Relaxed structures: F-43m ZnS(110) on R-3m LiRhO2(0001)

4 cells of ZnS(110) on 10 of LiRhO2(0001), with [001] along [10-10]; the film is strained by −0.1% and −2.1% in the plane and +1.2% along its normal. The learned potential PET-MAD placed the film on the substrate, for up to three pairs of terminations. DFT then relaxed up to 6 Å on each side of the interface, with the rest of the substrate held and the rest of the film rigid, and the same atoms of each slab alone.

The interface (40 Li, 80 O, 40 Rh, 40 S and 40 Zn atoms), relaxed in r2SCAN+rVV10:
240
Lattice="0 5.2556 0 -15.1716 0 0 0 0 50.4" pbc="T T F"
Li -12.137 3.55 6.502
Li -9.103 3.55 6.502
Li -6.069 3.55 6.502
Li -3.034 3.55 6.502
Li 0 3.55 6.502
O -13.656 2.678 7.275
O -10.621 2.678 7.275
O -7.587 2.678 7.275
O -4.553 2.678 7.275
O -1.518 2.678 7.275
O -12.139 5.221 7.345
O -9.104 5.221 7.345
O -6.07 5.221 7.345
O -3.035 5.221 7.345
O -0.001 5.221 7.345
Rh -12.139 1.746 8.365
Rh -9.104 1.746 8.365
Rh -6.07 1.746 8.365
Rh -3.036 1.746 8.365
Rh -0.002 1.746 8.365
Rh -13.656 4.392 8.436
Rh -10.622 4.392 8.436
Rh -7.587 4.392 8.436
Rh -4.553 4.392 8.436
Rh -1.519 4.392 8.436
O -13.657 0.913 9.469
O -10.623 0.913 9.469
O -7.589 0.913 9.469
O -4.554 0.913 9.469
O -1.52 0.913 9.469
O -12.138 3.472 9.501
O -9.104 3.472 9.501
O -6.07 3.472 9.501
O -3.035 3.472 9.501
O -0.001 3.472 9.501
Li -13.651 2.633 10.714
Li -10.617 2.633 10.714
Li -7.582 2.633 10.714
Li -4.548 2.633 10.714
Li -1.514 2.633 10.714
Li -15.166 5.253 10.731
Li -12.132 5.253 10.731
Li -9.098 5.253 10.731
Li -6.063 5.253 10.731
Li -3.029 5.253 10.731
O -12.137 1.752 11.949
O -9.103 1.752 11.949
O -6.069 1.752 11.949
O -3.034 1.752 11.949
O 0 1.752 11.949
O -13.654 4.38 11.949
O -10.62 4.38 11.949
O -7.586 4.38 11.949
O -4.551 4.38 11.949
O -1.517 4.38 11.949
Rh -13.654 0.876 13.034
Rh -10.62 0.876 13.034
Rh -7.586 0.876 13.034
Rh -4.551 0.876 13.034
Rh -1.517 0.876 13.034
Rh -12.137 3.504 13.034
Rh -9.103 3.504 13.034
Rh -6.069 3.504 13.034
Rh -3.034 3.504 13.034
Rh 0 3.504 13.034
O -12.137 0 14.119
O -9.103 0 14.119
O -6.069 0 14.119
O -3.034 0 14.119
O 0 0 14.119
O -13.654 2.628 14.119
O -10.62 2.628 14.119
O -7.586 2.628 14.119
O -4.551 2.628 14.119
O -1.517 2.628 14.119
Li -12.137 1.752 15.363
Li -9.103 1.752 15.363
Li -6.069 1.752 15.363
Li -3.034 1.752 15.363
Li 0 1.752 15.363
Li -13.654 4.38 15.363
Li -10.62 4.38 15.363
Li -7.586 4.38 15.363
Li -4.551 4.38 15.363
Li -1.517 4.38 15.363
O -13.654 0.876 16.607
O -10.62 0.876 16.607
O -7.586 0.876 16.607
O -4.551 0.876 16.607
O -1.517 0.876 16.607
O -12.137 3.504 16.607
O -9.103 3.504 16.607
O -6.069 3.504 16.607
O -3.034 3.504 16.607
O 0 3.504 16.607
Rh -12.137 0 17.692
Rh -9.103 0 17.692
Rh -6.069 0 17.692
Rh -3.034 0 17.692
Rh 0 0 17.692
Rh -13.654 2.628 17.692
Rh -10.62 2.628 17.692
Rh -7.586 2.628 17.692
Rh -4.551 2.628 17.692
Rh -1.517 2.628 17.692
O -12.137 1.752 18.777
O -9.103 1.752 18.777
O -6.069 1.752 18.777
O -3.034 1.752 18.777
O 0 1.752 18.777
O -13.654 4.38 18.777
O -10.62 4.38 18.777
O -7.586 4.38 18.777
O -4.551 4.38 18.777
O -1.517 4.38 18.777
Li -13.65 0.884 20.01
Li -10.611 0.884 20.023
Li -7.584 0.879 20.031
Li -4.559 0.885 20.023
Li -1.522 0.888 20.01
Li -12.141 3.497 20.036
Li -9.106 3.494 20.048
Li -6.067 3.496 20.049
Li -3.032 3.499 20.037
Li 0 3.496 20.03
O -13.641 2.647 21.245
O -1.533 2.647 21.246
O -10.591 2.639 21.28
O -7.586 2.635 21.305
O -4.582 2.639 21.282
O -12.129 5.228 21.281
O -9.099 5.242 21.31
O -6.074 5.242 21.31
O -3.044 5.229 21.282
O -0.001 5.223 21.266
Rh -12.136 1.739 22.333
Rh -3.037 1.738 22.335
Rh -0.001 1.74 22.307
Rh -9.103 1.736 22.385
Rh -6.07 1.736 22.387
Rh -13.653 4.387 22.364
Rh -10.618 4.387 22.389
Rh -7.587 4.386 22.402
Rh -4.555 4.387 22.39
Rh -1.52 4.387 22.364
O -13.667 0.899 23.367
O -10.649 0.889 23.425
O -4.524 0.888 23.428
O -1.505 0.898 23.369
O -0.001 3.468 23.446
O -7.587 0.881 23.475
O -12.132 3.47 23.462
O -9.098 3.481 23.486
O -6.074 3.482 23.486
O -3.041 3.47 23.463
Li -13.652 2.615 24.27
Li -10.605 2.605 24.32
Li -4.569 2.605 24.322
Li -1.522 2.615 24.271
Li -7.586 2.603 24.354
S -13.285 1.603 26.41
S -9.491 1.65 26.353
S -1.919 1.604 26.408
S -5.712 1.652 26.351
Zn -7.601 0.44 26.542
Zn -3.834 0.455 26.645
Zn -11.369 0.456 26.652
Zn -0.017 0.463 26.725
Zn -13.275 2.831 28.343
Zn -9.478 2.832 28.319
Zn -5.724 2.832 28.319
Zn -1.93 2.831 28.342
S -11.38 4.17 28.342
S -7.601 4.199 28.3
S -3.823 4.171 28.34
S -0.017 4.148 28.372
Zn -11.385 0.22 30.276
Zn -7.601 0.215 30.263
Zn -3.818 0.22 30.275
Zn -0.016 0.223 30.285
S -13.286 1.545 30.281
S -1.918 1.545 30.281
S -9.492 1.556 30.266
S -5.711 1.556 30.266
Zn -13.291 2.848 32.192
Zn -9.498 2.848 32.192
Zn -5.705 2.848 32.192
Zn -1.912 2.848 32.192
S -11.394 4.174 32.192
S -7.601 4.174 32.192
S -3.809 4.174 32.192
S -0.016 4.174 32.192
Zn -11.395 0.22 34.114
Zn -7.602 0.22 34.114
Zn -3.809 0.22 34.114
Zn -0.016 0.22 34.114
S -13.291 1.546 34.114
S -9.498 1.546 34.114
S -5.705 1.546 34.114
S -1.912 1.546 34.114
Zn -13.291 2.848 36.035
Zn -9.498 2.848 36.035
Zn -5.705 2.848 36.035
Zn -1.912 2.848 36.035
S -11.394 4.174 36.035
S -7.601 4.174 36.035
S -3.809 4.174 36.035
S -0.016 4.174 36.035
Zn -11.395 0.22 37.956
Zn -7.602 0.22 37.956
Zn -3.809 0.22 37.956
Zn -0.016 0.22 37.956
S -13.291 1.546 37.956
S -9.498 1.546 37.956
S -5.705 1.546 37.956
S -1.912 1.546 37.956
Zn -13.29 2.861 39.847
Zn -9.497 2.861 39.847
Zn -5.704 2.861 39.847
Zn -1.911 2.861 39.847
S -11.393 4.194 39.898
S -7.6 4.194 39.898
S -3.807 4.194 39.898
S -0.015 4.194 39.898
S -13.29 1.545 41.768
S -9.498 1.545 41.768
S -5.705 1.545 41.768
S -1.912 1.545 41.768
Zn -11.394 0.212 41.878
Zn -7.601 0.212 41.878
Zn -3.808 0.212 41.878
Zn -0.015 0.212 41.878
Zn -13.295 3.229 43.283
Zn -9.502 3.229 43.283
Zn -5.709 3.229 43.283
Zn -1.916 3.229 43.283
S -11.397 4.276 43.851
S -7.604 4.276 43.851
S -3.812 4.276 43.851
S -0.019 4.276 43.851

The strained slab of F-43m ZnS(110) alone (40 S and 40 Zn atoms), relaxed in r2SCAN+rVV10:
80
Lattice="0 5.2556 0 -15.1716 0 0 0 0 30.72" pbc="T T F"
S -13.295 1.632 6.582
S -9.502 1.631 6.582
S -5.709 1.632 6.582
S -1.916 1.632 6.582
Zn -11.399 0.586 7.149
Zn -7.607 0.586 7.149
Zn -3.814 0.586 7.149
Zn -0.021 0.586 7.15
Zn -13.292 2.825 8.556
Zn -9.498 2.824 8.556
Zn -5.705 2.824 8.556
Zn -1.912 2.825 8.556
S -11.395 4.157 8.668
S -7.602 4.157 8.668
S -3.809 4.158 8.668
S -0.016 4.158 8.668
S -13.291 1.551 10.539
S -9.499 1.551 10.539
S -5.706 1.551 10.539
S -1.913 1.551 10.539
Zn -11.395 0.218 10.587
Zn -7.602 0.218 10.587
Zn -3.809 0.218 10.587
Zn -0.016 0.219 10.587
Zn -13.292 2.831 12.479
Zn -9.499 2.831 12.479
Zn -5.706 2.831 12.479
Zn -1.913 2.831 12.479
S -11.396 4.157 12.479
S -7.603 4.157 12.479
S -3.81 4.157 12.479
S -0.017 4.157 12.479
Zn -11.396 0.203 14.401
Zn -7.603 0.203 14.401
Zn -3.81 0.203 14.401
Zn -0.017 0.203 14.401
S -13.292 1.529 14.401
S -9.499 1.529 14.401
S -5.706 1.529 14.401
S -1.913 1.529 14.401
Zn -13.292 2.831 16.322
Zn -9.499 2.831 16.322
Zn -5.706 2.831 16.322
Zn -1.913 2.831 16.322
S -11.396 4.157 16.322
S -7.603 4.157 16.322
S -3.81 4.157 16.322
S -0.017 4.157 16.322
Zn -11.396 0.203 18.243
Zn -7.603 0.203 18.243
Zn -3.81 0.203 18.243
Zn -0.017 0.203 18.243
S -13.292 1.529 18.243
S -9.499 1.529 18.243
S -5.706 1.529 18.243
S -1.913 1.529 18.243
Zn -13.291 2.844 20.134
Zn -9.498 2.844 20.134
Zn -5.705 2.844 20.134
Zn -1.912 2.844 20.134
S -11.394 4.178 20.186
S -7.601 4.178 20.186
S -3.809 4.178 20.186
S -0.016 4.178 20.186
S -13.291 1.528 22.055
S -9.499 1.528 22.055
S -5.706 1.528 22.055
S -1.913 1.528 22.055
Zn -11.395 0.195 22.166
Zn -7.602 0.195 22.166
Zn -3.809 0.195 22.166
Zn -0.016 0.195 22.166
Zn -13.296 3.212 23.571
Zn -9.503 3.212 23.571
Zn -5.71 3.212 23.571
Zn -1.917 3.212 23.571
S -11.399 4.259 24.138
S -7.606 4.259 24.138
S -3.813 4.259 24.138
S -0.02 4.259 24.138
